Relaxed point defects in C3H2NS2 (P21/c)

Each is one defect in a periodic cell, named by the atoms that it adds and removes. Nearby atoms may have rearranged, and its site needn't be the most stable one. Unless it was free, the lattice is the bulk crystal's, which may come from another functional.

One C vacancy (C35H24N12S24, charge -2), loosely relaxed in r2SCAN+rVV10:
95
Lattice="0 10.0809 0 1.5743 0 10.9886 11.603 0 0.1662" pbc="T T T"
S 11.588 2.416 0.247
S 3.323 2.395 0.443
S 7.393 2.397 0.392
N 4.22 4.958 0.68
N 7.958 5.032 0.738
C 0.573 0.934 0.79
N 11.662 5.013 0.924
H 11.349 0.21 1.015
C 0.205 3.76 1.216
C 4.136 3.761 1.18
C 8.01 3.826 1.208
H 7.562 0.26 1.549
H 3.377 0.276 1.592
C 3.756 1.286 1.693
C 7.817 1.307 1.668
H 0.944 1.143 1.801
H 5.705 6.235 2.048
H 1.562 6.2 2.116
H 9.803 6.356 2.056
C 8.436 1.816 2.743
S 8.753 3.51 2.74
C 4.413 1.76 2.761
S 4.802 3.441 2.75
S 0.722 3.47 2.814
C 1.988 6.796 2.924
C 6.006 6.806 2.921
S 1.773 8.51 2.869
S 5.671 8.5 2.907
C 9.958 6.906 2.977
S 9.547 8.585 2.986
H 4.694 1.192 3.641
H 8.787 1.256 3.605
C 2.581 6.285 4.012
C 6.599 6.312 4.017
H 6.888 5.274 4.135
H 10.97 5.393 4.101
C 10.549 6.402 4.069
H 2.723 5.219 4.157
C 2.481 8.816 4.43
C 6.327 8.829 4.484
C 10.137 8.89 4.592
N 2.541 10.022 4.895
N 6.326 10.029 4.969
N 10.082 10.078 5.107
S 3.077 7.382 5.263
S 6.963 7.413 5.306
S 10.826 7.484 5.394
S 2.363 2.609 5.773
S 6.237 2.626 5.853
S 10.122 2.698 6.007
N 3.114 0.029 6.144
N 6.866 0.018 6.233
N 10.65 0.06 6.36
C 3.055 1.237 6.622
C 6.856 1.223 6.709
C 10.699 1.264 6.838
H 2.369 4.767 6.918
H 6.277 4.776 7.002
C 2.693 3.74 7.051
C 6.568 3.74 7.138
H 10.304 4.837 7.159
C 10.533 3.786 7.294
H 4.467 8.917 7.632
H 8.47 8.92 7.575
H 12.434 8.875 7.643
S 3.636 1.591 8.222
C 3.27 3.279 8.172
S 7.472 1.564 8.3
C 7.132 3.258 8.255
S 11.408 1.577 8.402
C 11.126 3.281 8.386
S 4.522 6.624 8.404
S 8.329 6.66 8.428
S 12.243 6.609 8.495
C 4.793 8.329 8.486
C 8.734 8.341 8.453
C 12.663 8.293 8.529
H 7.399 3.836 9.134
H 3.501 3.855 9.061
H 11.485 3.839 9.252
C 1.629 8.764 9.479
C 5.334 8.809 9.615
C 9.345 8.807 9.551
H 1.949 9.787 9.668
H 9.681 9.832 9.671
H 5.519 9.859 9.806
C 5.17 6.263 9.978
C 8.987 6.306 10
C 12.826 6.264 10.112
N 5.223 5.05 10.418
N 8.957 5.106 10.481
N 12.749 5.088 10.626
S 1.91 7.664 10.793
S 9.68 7.691 10.833
S 5.726 7.676 10.867

One C vacancy (C35H24N12S24, charge -1, atomic moments summing to 0.5 μB), loosely relaxed in r2SCAN+rVV10:
95
Lattice="0 10.0809 0 1.5743 0 10.9886 11.603 0 0.1662" pbc="T T T"
S 3.448 2.425 0.349
S 7.375 2.4 0.403
S 11.269 2.442 0.373
N 0.271 4.992 0.715
N 4.189 5.005 0.702
N 8.012 5.019 0.734
H 11.034 0.145 1.025
C 4.131 3.803 1.184
C 8.022 3.816 1.216
C 11.548 1.056 1.305
C 0.31 3.789 1.255
H 3.423 0.279 1.499
H 7.496 0.255 1.555
C 3.763 1.301 1.626
C 7.765 1.298 1.68
H 0.453 1.165 2.085
H 1.688 6.22 2.107
H 5.734 6.233 2.065
H 9.743 6.283 2.057
C 4.366 1.762 2.731
C 8.381 1.794 2.763
S 4.755 3.442 2.762
S 0.888 3.473 2.797
S 8.712 3.486 2.773
C 2.071 6.815 2.934
C 6.029 6.808 2.938
S 1.829 8.525 2.891
S 5.683 8.5 2.913
C 9.965 6.843 2.96
S 9.537 8.517 2.973
H 4.611 1.18 3.613
H 8.711 1.224 3.627
C 2.643 6.31 4.034
C 6.62 6.322 4.038
C 10.588 6.353 4.041
H 10.998 5.345 4.092
H 2.806 5.248 4.178
H 6.908 5.284 4.166
C 2.503 8.845 4.463
C 6.332 8.839 4.49
C 10.183 8.841 4.556
N 2.542 10.049 4.933
N 6.323 10.042 4.969
N 10.133 10.034 5.057
S 3.093 7.413 5.297
S 6.975 7.432 5.321
S 10.887 7.441 5.358
S 2.371 2.628 5.805
S 6.236 2.648 5.854
S 10.128 2.657 5.943
N 3.09 0.045 6.194
N 6.875 0.04 6.228
N 10.702 0.028 6.309
C 6.867 1.245 6.702
C 3.042 1.253 6.666
C 10.724 1.235 6.779
H 2.398 4.785 6.936
H 6.301 4.798 7.001
C 2.703 3.754 7.08
C 6.584 3.76 7.137
H 10.25 4.804 7.086
C 10.5 3.759 7.226
H 4.538 8.915 7.57
H 8.465 8.903 7.57
H 12.365 8.844 7.662
C 3.274 3.297 8.204
C 7.162 3.28 8.247
S 3.64 1.61 8.259
S 7.501 1.587 8.285
C 11.079 3.267 8.332
S 11.389 1.568 8.355
S 4.538 6.639 8.392
S 8.381 6.638 8.417
C 4.852 8.337 8.435
C 8.746 8.326 8.445
S 12.293 6.572 8.507
C 12.639 8.269 8.54
H 3.521 3.884 9.083
H 7.445 3.857 9.123
H 11.393 3.834 9.204
C 1.604 8.758 9.485
C 5.428 8.821 9.544
C 9.346 8.803 9.545
H 1.869 9.8 9.628
H 9.651 9.836 9.671
H 5.681 9.866 9.69
C 5.192 6.298 9.968
C 9.029 6.297 9.994
C 12.922 6.237 10.106
N 5.207 5.093 10.434
N 9.011 5.095 10.475
N 12.917 5.048 10.601
S 1.944 7.661 10.788
S 5.804 7.708 10.82
S 9.699 7.692 10.828

One H vacancy (C36H23N12S24, charge -1), loosely relaxed in r2SCAN+rVV10:
95
Lattice="0 10.0809 0 1.5743 0 10.9886 11.603 0 0.1662" pbc="T T T"
S 3.468 2.392 0.323
S 7.352 2.331 0.379
S 11.239 2.422 0.394
N 0.325 5.021 0.595
N 4.13 4.998 0.686
N 7.919 4.965 0.746
C 0.279 3.819 1.08
C 4.116 3.793 1.159
C 7.955 3.757 1.212
H 3.527 0.24 1.468
H 7.548 0.174 1.515
H 11.253 0.264 1.547
C 7.777 1.226 1.648
C 3.822 1.275 1.599
C 11.562 1.297 1.673
H 1.765 6.204 2.069
H 5.782 6.202 2.06
H 9.632 6.054 2.321
C 0.526 1.78 2.623
C 8.366 1.731 2.741
C 4.417 1.756 2.7
S 4.768 3.448 2.734
S 0.845 3.475 2.684
S 8.652 3.434 2.773
C 2.101 6.782 2.924
C 6.05 6.787 2.933
S 1.77 8.476 2.894
S 5.65 8.468 2.899
S 9.67 8.378 3.001
C 9.922 6.608 3.21
H 0.758 1.201 3.511
H 4.71 1.177 3.57
H 8.719 1.156 3.595
C 2.71 6.301 4.016
C 6.676 6.329 4.026
H 7.037 5.314 4.149
H 2.971 5.259 4.159
C 10.405 6.121 4.368
C 2.459 8.826 4.448
C 6.305 8.83 4.467
C 10.224 8.816 4.571
N 2.468 10.036 4.911
N 6.258 10.035 4.944
N 10.243 10.058 4.987
S 3.102 7.421 5.278
S 7.02 7.46 5.291
S 10.723 7.379 5.486
S 2.327 2.634 5.778
S 6.221 2.664 5.8
S 10.213 2.699 5.775
N 3.041 0.05 6.159
N 6.829 0.05 6.194
N 10.721 0.08 6.28
C 3.011 1.257 6.626
C 6.845 1.259 6.653
C 10.721 1.295 6.715
H 10.321 4.875 6.808
H 2.349 4.792 6.907
H 6.326 4.822 6.927
C 2.674 3.766 7.045
C 10.514 3.836 7.049
C 6.592 3.781 7.074
H 4.595 8.913 7.529
H 8.538 8.899 7.582
H 12.234 8.925 7.629
S 3.655 1.623 8.201
S 7.51 1.61 8.22
C 3.274 3.308 8.153
C 7.177 3.304 8.181
C 11.001 3.374 8.209
S 11.283 1.667 8.327
S 4.529 6.642 8.367
S 8.392 6.629 8.416
C 4.878 8.333 8.402
S 12.263 6.652 8.451
C 8.769 8.314 8.466
C 12.561 8.352 8.494
H 3.541 3.895 9.026
H 7.483 3.883 9.048
H 11.255 3.972 9.078
C 1.538 8.841 9.434
C 5.46 8.809 9.512
C 9.345 8.773 9.587
H 5.752 9.845 9.649
H 1.786 9.888 9.576
H 9.661 9.802 9.726
C 5.164 6.29 9.948
C 8.986 6.261 10.008
C 12.928 6.315 10.026
N 5.15 5.083 10.417
N 8.935 5.054 10.48
N 12.95 5.108 10.492
S 1.924 7.731 10.711
S 5.802 7.69 10.792
S 9.657 7.641 10.865

One S vacancy (C36H24N12S23, charge -1, atomic moments summing to 0.6 μB), loosely relaxed in r2SCAN+rVV10:
95
Lattice="0 10.0809 0 1.5743 0 10.9886 11.603 0 0.1662" pbc="T T T"
S 3.513 2.38 0.319
S 7.38 2.371 0.378
S 11.237 2.478 0.387
N 0.37 5.074 0.591
N 4.135 4.994 0.706
N 7.919 4.999 0.784
C 0.316 3.866 1.064
C 4.135 3.786 1.171
C 7.962 3.786 1.238
H 3.581 0.231 1.465
H 7.539 0.214 1.503
H 11.224 0.327 1.539
C 3.863 1.27 1.604
C 7.779 1.261 1.652
C 11.546 1.355 1.672
H 1.82 6.244 2.02
H 9.646 6.078 2.121
H 5.735 6.192 2.068
C 0.522 1.819 2.622
C 4.437 1.747 2.717
S 0.911 3.504 2.662
C 8.355 1.75 2.761
S 4.766 3.439 2.752
S 8.638 3.453 2.811
C 2.127 6.814 2.892
C 6.018 6.774 2.938
S 9.578 8.384 2.862
S 1.808 8.514 2.862
S 5.68 8.464 2.899
C 9.909 6.688 2.978
H 0.747 1.241 3.513
H 4.72 1.169 3.592
H 8.694 1.174 3.621
C 2.706 6.323 3.997
C 6.613 6.304 4.044
H 2.963 5.279 4.135
C 10.441 6.253 4.128
H 6.912 5.271 4.181
H 10.676 5.212 4.333
C 2.472 8.845 4.435
C 10.158 8.794 4.449
C 6.318 8.822 4.473
N 2.495 10.05 4.902
N 6.307 10.025 4.947
N 10.132 9.994 4.896
S 3.076 7.425 5.283
S 6.979 7.429 5.314
S 10.764 7.413 5.385
S 6.231 2.634 5.84
S 2.266 2.615 5.864
S 10.168 2.56 5.91
N 6.881 0.023 6.196
N 3.066 0.051 6.153
N 10.656 10.045 6.221
C 2.998 1.242 6.659
C 6.884 1.231 6.665
C 10.739 1.094 6.829
H 10.237 4.755 6.88
H 2.277 4.756 7.025
H 6.342 4.789 6.973
C 2.625 3.735 7.133
C 6.618 3.749 7.108
C 10.495 3.728 7.174
H 4.616 8.879 7.511
H 8.601 8.859 7.516
H 12.107 8.982 7.66
S 3.652 1.585 8.228
S 7.571 1.578 8.218
C 3.265 3.268 8.214
C 7.229 3.266 8.199
C 10.981 3.45 8.361
S 4.536 6.616 8.369
S 8.387 6.617 8.419
C 4.896 8.306 8.391
C 8.81 8.294 8.418
S 12.238 6.688 8.458
C 12.489 8.4 8.499
H 3.542 3.844 9.091
H 7.558 3.845 9.058
H 11.283 3.98 9.253
C 1.477 8.904 9.425
C 5.486 8.792 9.492
C 9.413 8.781 9.511
H 5.788 9.827 9.614
H 9.784 9.799 9.587
H 1.683 9.96 9.565
C 5.171 6.277 9.95
C 8.993 6.286 10.02
C 12.94 6.378 10.025
N 5.161 5.076 10.435
N 8.922 5.095 10.523
N 12.982 5.171 10.494
S 1.937 7.806 10.693
S 5.814 7.68 10.78
S 9.697 7.684 10.823

One interstitial C atom (C37H24N12S24, charge +2), relaxed in r2SCAN+rVV10:
97
Lattice="0 10.0809 0 1.5743 0 10.9886 11.603 0 0.1662" pbc="T T T"
S 7.249 2.391 0.306
S 3.324 2.144 0.589
N 3.922 4.818 0.686
N 0.319 4.969 0.651
N 7.916 5.003 0.669
S 11.275 2.333 0.921
C 7.906 3.793 1.133
C 3.895 3.677 1.276
C 0.358 3.861 1.309
H 7.31 0.246 1.458
C 7.609 1.282 1.583
H 3.961 0.183 1.884
C 0.354 1.388 1.916
H 2.011 6.142 1.923
H 5.817 6.169 1.992
H 9.493 6.26 2.029
H 11.719 0.327 2.064
C 3.523 1.16 2.065
S 1.943 8.499 2.387
C 8.236 1.755 2.674
S 8.639 3.432 2.666
C 2.207 6.836 2.732
S 5.747 8.462 2.782
S 9.694 8.546 2.811
S 4.458 3.62 2.93
S 1.028 3.789 2.911
C 6.069 6.766 2.862
C 9.844 6.825 2.888
C 1.138 1.976 3.048
C 2.549 1.348 3.247
C 3.965 1.967 3.236
H 8.52 1.177 3.547
H 4.631 1.469 3.944
C 2.442 9.058 3.911
H 0.583 1.722 3.968
C 6.627 6.313 3.994
C 10.334 6.307 4.026
C 2.644 6.549 3.969
H 10.468 5.247 4.209
H 6.905 5.278 4.16
N 2.548 0.272 4.252
H 2.869 5.549 4.322
C 6.338 8.838 4.373
C 10.341 8.848 4.398
N 6.311 10.051 4.833
N 10.464 10.059 4.848
S 2.896 7.866 5.051
S 10.778 7.401 5.291
S 6.957 7.454 5.256
N 3.068 0.391 5.535
S 6.379 2.7 5.674
S 2.247 3.013 5.849
S 10.108 2.576 5.886
N 10.991 0.025 6.123
N 6.809 0.055 6.113
C 2.978 1.483 6.23
C 6.861 1.268 6.568
C 10.866 1.197 6.668
H 6.484 4.852 6.806
C 6.694 3.802 6.971
H 10.016 4.679 7.11
C 10.378 3.662 7.209
C 2.644 3.789 7.337
H 2.334 4.819 7.455
H 4.819 8.735 7.474
H 8.481 8.939 7.516
H 12.174 8.686 7.568
S 3.697 1.443 7.821
C 7.172 3.297 8.118
S 7.425 1.589 8.181
C 3.316 3.065 8.243
S 11.444 1.513 8.276
C 10.981 3.177 8.305
S 4.61 6.456 8.281
S 8.389 6.669 8.348
C 4.984 8.14 8.366
C 12.512 8.136 8.445
C 8.748 8.357 8.393
S 12.109 6.461 8.532
H 7.436 3.868 9.004
H 3.678 3.448 9.195
H 11.202 3.732 9.211
C 1.587 8.643 9.322
H 1.914 9.674 9.398
C 5.514 8.591 9.513
C 9.312 8.83 9.516
H 5.825 9.618 9.683
H 9.598 9.866 9.666
C 5.132 6.07 9.892
C 8.978 6.324 9.943
C 12.857 6.165 10.065
N 5.042 4.864 10.379
N 8.935 5.111 10.411
N 12.846 4.971 10.613
S 1.974 7.576 10.62
S 5.773 7.441 10.781
S 9.625 7.709 10.798

One interstitial C atom (C37H24N12S24, charge -2), loosely relaxed in r2SCAN+rVV10:
97
Lattice="0 10.0809 0 1.5743 0 10.9886 11.603 0 0.1662" pbc="T T T"
S 4.164 7.801 0.061
S 11.049 2.586 0.16
S 7.238 2.548 0.387
N 0.435 5.015 0.462
N 4.115 4.947 0.595
N 8.159 5.066 0.722
H 10.334 0.435 0.839
C 4.117 3.647 0.861
C 0.341 3.782 0.879
C 11.12 1.132 1.106
C 8.055 3.86 1.197
H 7.087 0.412 1.538
C 0.564 0.794 1.744
C 7.508 1.404 1.656
H 0.636 9.825 2.025
H 5.693 6.15 2.068
H 9.807 6.206 2.121
C 1.559 1.679 2.214
S 1.074 3.369 2.407
H 2.396 5.737 2.522
H 2.84 0.114 2.637
C 2.819 1.203 2.608
S 4.461 3.401 2.603
C 8.187 1.812 2.737
S 8.711 3.455 2.75
C 4.03 1.767 2.916
C 6.056 6.745 2.904
S 5.701 8.436 2.886
S 9.68 8.483 2.932
C 10.016 6.793 3.011
S 1.867 8.004 3.217
H 4.838 1.125 3.253
C 2.532 6.419 3.355
H 8.431 1.209 3.604
C 6.687 6.265 3.985
H 6.948 5.22 4.114
C 10.531 6.326 4.158
H 10.839 5.296 4.306
C 6.431 8.784 4.428
C 3.24 6.153 4.46
C 10.213 8.852 4.544
H 3.748 5.209 4.624
C 2.481 8.604 4.734
N 6.434 9.991 4.885
N 10.172 10.064 4.997
N 2.292 9.822 5.129
S 7.096 7.381 5.252
S 10.779 7.456 5.452
S 3.43 7.423 5.621
S 6.233 2.611 5.675
S 2.285 2.602 5.772
S 10.132 2.709 5.787
N 6.991 0.045 6.135
N 2.945 0.004 6.314
N 10.656 0.093 6.279
C 6.923 1.268 6.572
C 2.951 1.252 6.674
C 10.675 1.316 6.706
H 2.401 4.816 6.791
H 6.194 4.801 6.763
C 6.529 3.781 6.924
H 10.234 4.899 6.86
C 2.691 3.788 6.976
C 10.474 3.857 7.04
H 8.422 9.007 7.643
H 12.357 9.108 7.678
H 4.815 9.296 7.811
C 3.35 3.381 8.072
C 7.091 3.354 8.063
S 3.695 1.698 8.195
S 7.479 1.676 8.162
C 11.015 3.398 8.177
S 11.301 1.699 8.286
S 4.8 6.952 8.392
S 8.442 6.731 8.456
S 12.283 6.819 8.45
C 8.744 8.43 8.505
C 12.65 8.505 8.531
C 5.042 8.644 8.645
H 3.713 3.997 8.892
H 7.266 3.951 8.951
H 11.311 3.997 9.034
C 1.665 8.946 9.469
C 9.328 8.916 9.609
H 1.955 9.975 9.649
H 9.568 9.962 9.759
C 5.464 9.037 9.856
C 9.123 6.383 10.017
C 12.972 6.426 10.002
C 5.318 6.458 9.979
H 5.616 10.068 10.164
N 5.338 5.216 10.29
N 12.957 5.206 10.418
N 9.154 5.174 10.466
S 2.047 7.793 10.709
S 5.367 2.37 10.796
S 9.728 7.797 10.874

One interstitial C atom (C37H24N12S24, charge -4), loosely relaxed in r2SCAN+rVV10:
97
Lattice="0 10.0809 0 1.5743 0 10.9886 11.603 0 0.1662" pbc="T T T"
C 2.028 7.121 0.241
S 11.262 2.185 0.32
S 7.209 2.448 0.324
S 3.55 2.533 0.315
N 8.004 5.012 0.691
N 11.598 4.825 0.892
N 3.879 5.156 0.964
C 7.994 3.795 1.148
H 3.801 0.308 1.26
C 11.696 3.597 1.304
C 3.983 3.93 1.323
H 11.591 10.061 1.328
H 7.253 0.271 1.38
C 11.702 1.036 1.548
C 7.606 1.285 1.543
C 3.891 1.358 1.547
H 9.606 6.197 2.13
H 5.523 6.37 2.058
H 2.019 5.851 2.369
C 0.582 1.508 2.54
C 8.27 1.712 2.627
C 4.372 1.796 2.718
S 0.744 3.221 2.709
S 8.677 3.392 2.697
S 2.072 8.193 2.797
S 4.647 3.501 2.889
C 5.916 6.916 2.915
S 9.582 8.476 2.938
S 5.641 8.619 2.916
C 9.884 6.779 3.003
C 2.248 6.521 3.186
H 0.923 0.901 3.373
H 8.571 1.104 3.473
H 4.652 1.169 3.557
C 6.544 6.386 3.976
H 6.781 5.332 4.079
C 10.471 6.301 4.109
H 10.75 5.261 4.241
C 2.734 6.195 4.391
C 2.5 8.725 4.423
C 10.2 8.818 4.531
C 6.367 8.89 4.475
H 2.953 5.178 4.688
N 2.467 9.982 4.788
N 6.417 0.017 4.959
N 10.236 10.04 4.986
S 7 7.455 5.269
S 10.878 7.422 5.372
S 3.118 7.481 5.49
S 2.289 2.678 5.693
S 6.203 2.689 5.872
S 10.05 2.652 5.937
N 3.003 0.071 6.045
N 7.026 0.115 6.175
N 10.827 0.056 6.211
C 2.978 1.275 6.514
C 10.745 1.247 6.739
C 6.968 1.318 6.674
H 2.362 4.823 6.877
C 2.663 3.786 6.979
H 6.087 4.803 7.115
C 6.489 3.795 7.178
H 10.052 4.763 7.177
C 10.39 3.735 7.254
H 8.562 8.854 7.428
H 12.539 8.712 7.562
H 4.361 8.976 7.729
S 3.602 1.614 8.112
C 3.255 3.301 8.079
S 7.623 1.676 8.242
S 11.507 1.586 8.27
C 11.043 3.247 8.319
C 7.135 3.332 8.257
C 8.872 8.277 8.292
S 8.286 6.669 8.418
S 12.339 6.49 8.479
C 12.731 8.167 8.482
S 4.541 6.752 8.572
C 4.859 8.469 8.553
H 3.526 3.888 8.952
H 7.353 3.912 9.149
H 5.628 0.183 9.182
H 11.35 3.816 9.196
C 9.619 8.728 9.312
C 1.672 8.667 9.437
C 5.622 9.197 9.413
H 10.026 9.73 9.371
H 2.021 9.692 9.524
C 9.047 6.319 9.936
C 12.717 6.224 10.166
C 4.423 6.411 10.356
N 8.94 5.132 10.477
N 12.772 4.965 10.6
N 5.214 5.371 10.626
S 9.931 7.657 10.632
S 6.563 8.756 10.774
S 2.053 7.585 10.851

One interstitial C atom (C37H24N12S24, charge +1, atomic moments summing to 0.5 μB), loosely relaxed in r2SCAN+rVV10:
97
Lattice="0 10.0809 0 1.5743 0 10.9886 11.603 0 0.1662" pbc="T T T"
S 7.302 2.412 0.314
S 3.344 2.153 0.586
N 0.3 4.96 0.632
S 11.388 2.286 0.743
N 3.92 4.83 0.686
N 7.956 5.02 0.693
C 0.354 3.813 1.22
C 7.94 3.813 1.162
C 3.902 3.688 1.274
H 7.406 0.246 1.433
C 7.664 1.289 1.586
H 3.987 0.201 1.895
C 0.353 1.32 1.866
H 1.918 6.151 1.907
H 5.814 6.184 1.994
H 9.492 6.25 2.049
H 11.573 0.308 2.094
C 3.538 1.175 2.067
S 1.907 8.514 2.373
C 8.243 1.764 2.699
S 8.568 3.459 2.746
C 2.149 6.844 2.71
S 0.984 3.74 2.845
S 5.747 8.477 2.788
S 9.662 8.535 2.838
S 4.448 3.631 2.931
C 6.058 6.778 2.869
C 9.83 6.817 2.912
C 1.115 1.934 3.007
C 2.544 1.357 3.227
C 3.96 1.978 3.249
H 8.527 1.179 3.568
H 0.573 1.689 3.931
C 2.587 6.546 3.943
C 2.427 9.057 3.895
H 4.628 1.484 3.956
C 6.607 6.318 4.001
C 10.336 6.305 4.043
N 2.545 0.271 4.229
H 10.495 5.246 4.214
H 6.885 5.282 4.161
H 2.788 5.541 4.293
C 6.327 8.846 4.386
C 10.314 8.851 4.42
N 6.295 10.053 4.854
N 10.425 10.062 4.871
S 2.869 7.852 5.027
S 10.781 7.408 5.304
S 6.939 7.454 5.268
N 3.054 0.384 5.516
S 6.358 2.695 5.715
S 2.246 3.014 5.818
S 10.102 2.589 5.903
N 10.975 0.033 6.137
N 6.805 0.05 6.133
C 2.966 1.477 6.213
C 6.852 1.26 6.596
C 10.862 1.206 6.679
H 6.503 4.847 6.846
C 6.701 3.794 7.01
H 10.037 4.691 7.132
C 10.395 3.671 7.226
C 2.643 3.78 7.313
H 2.33 4.81 7.433
H 4.821 8.73 7.469
H 8.502 8.937 7.517
H 12.224 8.746 7.587
S 3.665 1.426 7.815
S 7.423 1.575 8.211
C 3.297 3.053 8.229
C 7.187 3.286 8.151
S 11.46 1.518 8.283
C 11.008 3.185 8.315
S 4.596 6.456 8.282
S 8.406 6.666 8.358
C 4.984 8.138 8.362
C 8.77 8.356 8.395
S 12.169 6.492 8.474
C 12.551 8.179 8.456
H 7.471 3.854 9.032
H 3.636 3.425 9.192
H 11.244 3.737 9.219
C 1.589 8.666 9.362
C 5.519 8.591 9.504
C 9.34 8.83 9.512
H 1.89 9.702 9.477
H 5.833 9.617 9.67
H 9.63 9.865 9.656
C 5.136 6.068 9.888
C 9.013 6.312 9.95
C 12.874 6.159 10.031
N 5.051 4.864 10.373
N 8.976 5.108 10.423
N 12.868 4.967 10.552
S 1.962 7.568 10.646
S 5.779 7.444 10.771
S 9.662 7.71 10.795

One interstitial C atom (C37H24N12S24, charge -1, atomic moments summing to 0.6 μB), loosely relaxed in r2SCAN+rVV10:
97
Lattice="0 10.0809 0 1.5743 0 10.9886 11.603 0 0.1662" pbc="T T T"
S 4.163 7.777 0.08
S 10.993 2.624 0.163
S 7.311 2.494 0.354
N 0.444 5.002 0.452
N 4.066 4.926 0.598
H 10.556 0.368 0.65
N 8.083 5.058 0.749
C 4.061 3.628 0.855
C 0.396 3.768 0.858
C 11.267 1.125 0.965
C 8.019 3.846 1.208
H 7.259 0.329 1.473
C 0.707 0.8 1.604
C 7.612 1.346 1.613
H 0.835 9.829 1.84
C 1.675 1.689 2.117
H 5.731 6.192 2.086
H 9.774 6.196 2.117
S 1.225 3.378 2.328
H 2.43 5.792 2.479
S 4.606 3.408 2.562
C 2.886 1.215 2.652
C 8.23 1.781 2.721
H 2.892 0.137 2.784
S 8.653 3.456 2.777
C 6.064 6.79 2.93
S 5.699 8.479 2.903
S 9.694 8.481 2.91
C 4.063 1.831 2.997
C 10.006 6.784 2.999
S 1.847 8.021 3.218
C 2.536 6.447 3.336
H 8.478 1.18 3.589
H 4.8 1.257 3.556
C 6.692 6.322 4.017
H 6.97 5.282 4.153
C 10.501 6.312 4.153
H 10.77 5.274 4.319
C 3.224 6.162 4.45
C 6.402 8.835 4.452
C 10.222 8.845 4.527
H 3.734 5.22 4.616
C 2.454 8.606 4.744
N 6.39 10.044 4.909
N 10.194 10.059 4.972
N 2.268 9.825 5.139
S 7.081 7.444 5.283
S 10.765 7.444 5.44
S 3.371 7.408 5.641
S 6.223 2.667 5.728
S 2.218 2.604 5.788
S 10.082 2.69 5.782
N 6.949 0.087 6.159
N 2.913 0.011 6.328
N 10.665 0.089 6.26
C 6.896 1.304 6.609
C 2.914 1.26 6.681
C 10.658 1.308 6.696
H 2.342 4.818 6.796
H 6.213 4.843 6.838
H 10.139 4.872 6.871
C 2.641 3.793 6.985
C 6.531 3.817 6.991
C 10.405 3.835 7.044
H 8.44 9.005 7.644
H 12.306 9.043 7.617
H 4.85 9.28 7.825
C 3.311 3.393 8.076
C 7.095 3.37 8.121
S 3.666 1.709 8.193
S 7.473 1.689 8.194
C 10.948 3.385 8.184
S 11.264 1.69 8.281
S 4.796 6.932 8.408
S 8.428 6.727 8.462
S 12.209 6.782 8.477
C 8.744 8.424 8.51
C 12.611 8.457 8.478
C 5.056 8.623 8.662
H 3.678 4.015 8.89
H 7.295 3.957 9.009
H 11.217 3.988 9.045
C 1.685 8.91 9.376
H 2.034 9.93 9.495
C 9.32 8.905 9.621
H 9.571 9.95 9.77
C 5.476 9.009 9.876
C 9.083 6.377 10.033
C 12.923 6.409 10.012
C 5.299 6.45 10
H 5.649 10.037 10.185
N 5.298 5.2 10.291
N 9.1 5.165 10.483
N 12.893 5.195 10.455
S 2.067 7.78 10.635
S 5.269 2.339 10.838
S 9.69 7.785 10.893

One interstitial C atom (C37H24N12S24, charge -3, atomic moments summing to 0.5 μB), loosely relaxed in r2SCAN+rVV10:
97
Lattice="0 10.0809 0 1.5743 0 10.9886 11.603 0 0.1662" pbc="T T T"
C 2.052 7.08 0.231
S 11.288 2.177 0.276
S 7.22 2.447 0.333
S 3.568 2.536 0.306
N 7.991 5.01 0.729
N 11.583 4.821 0.879
N 3.921 5.159 0.956
C 7.964 3.796 1.182
H 3.801 0.31 1.25
C 11.699 3.59 1.271
C 4.001 3.932 1.318
H 11.655 10.057 1.274
H 7.244 0.273 1.387
C 11.739 1.032 1.507
C 3.888 1.359 1.541
C 7.597 1.285 1.559
H 9.632 6.2 2.096
H 5.51 6.39 2.05
H 2.054 5.844 2.363
C 0.598 1.498 2.51
C 8.243 1.712 2.654
C 4.361 1.794 2.717
S 0.722 3.212 2.686
S 8.65 3.394 2.73
S 2.093 8.183 2.805
S 4.623 3.497 2.896
C 5.907 6.929 2.91
S 9.597 8.481 2.911
S 5.658 8.635 2.924
C 9.904 6.785 2.968
C 2.263 6.509 3.19
H 0.946 0.892 3.34
H 8.536 1.105 3.503
H 4.63 1.164 3.556
C 6.518 6.393 3.978
H 6.739 5.337 4.085
C 10.482 6.313 4.082
H 10.764 5.275 4.221
C 2.728 6.184 4.402
C 2.493 8.719 4.434
C 10.226 8.844 4.491
C 6.372 8.913 4.488
H 2.944 5.167 4.701
N 2.46 9.976 4.798
N 6.426 0.036 4.968
N 10.232 10.059 4.951
S 10.859 7.442 5.343
S 6.967 7.46 5.272
S 3.079 7.468 5.513
S 2.293 2.665 5.698
S 6.185 2.681 5.874
S 10.061 2.666 5.907
N 2.977 0.059 6.065
N 7.025 0.126 6.2
N 10.803 0.066 6.195
C 2.951 1.261 6.533
C 6.95 1.322 6.697
C 10.75 1.259 6.705
H 2.341 4.815 6.877
C 2.639 3.778 6.988
H 6.059 4.796 7.11
H 10.08 4.778 7.137
C 10.403 3.745 7.223
C 6.465 3.791 7.18
H 8.591 8.852 7.459
H 12.54 8.726 7.57
H 4.377 8.98 7.735
S 3.58 1.608 8.126
C 3.225 3.296 8.091
S 11.448 1.574 8.268
S 7.592 1.675 8.273
C 11.03 3.249 8.299
C 7.106 3.334 8.265
C 8.895 8.275 8.326
S 8.323 6.657 8.436
S 12.313 6.504 8.476
C 12.751 8.174 8.482
S 4.583 6.756 8.568
C 4.879 8.472 8.555
H 3.49 3.884 8.965
H 5.614 0.183 9.219
H 11.333 3.811 9.181
H 7.31 3.915 9.16
C 1.729 8.662 9.419
C 9.605 8.736 9.364
C 5.63 9.193 9.432
H 9.995 9.743 9.44
H 2.089 9.682 9.506
C 9.052 6.308 9.97
C 12.769 6.215 10.131
C 4.467 6.395 10.342
N 8.953 5.12 10.493
N 12.743 4.972 10.587
N 5.276 5.374 10.614
S 9.897 7.661 10.684
S 2.093 7.569 10.84
S 6.566 8.755 10.793
